Relaxed crystal structures

CaWO4 (P2/c), relaxed in r2SCAN+U:
{"group": "P2/c", "cell": {"a": 5.168, "b": 5.743, "c": 5.179, "beta": 93.94}, "sites": [["Ca", "2e", 0, 0.2148, 0.25], ["W", "2f", 0.5, 0.6822, 0.25], ["O", "4g", 0.2633, 0.1191, 0.6146], ["O", "4g", 0.2934, 0.4141, 0.0238]]}
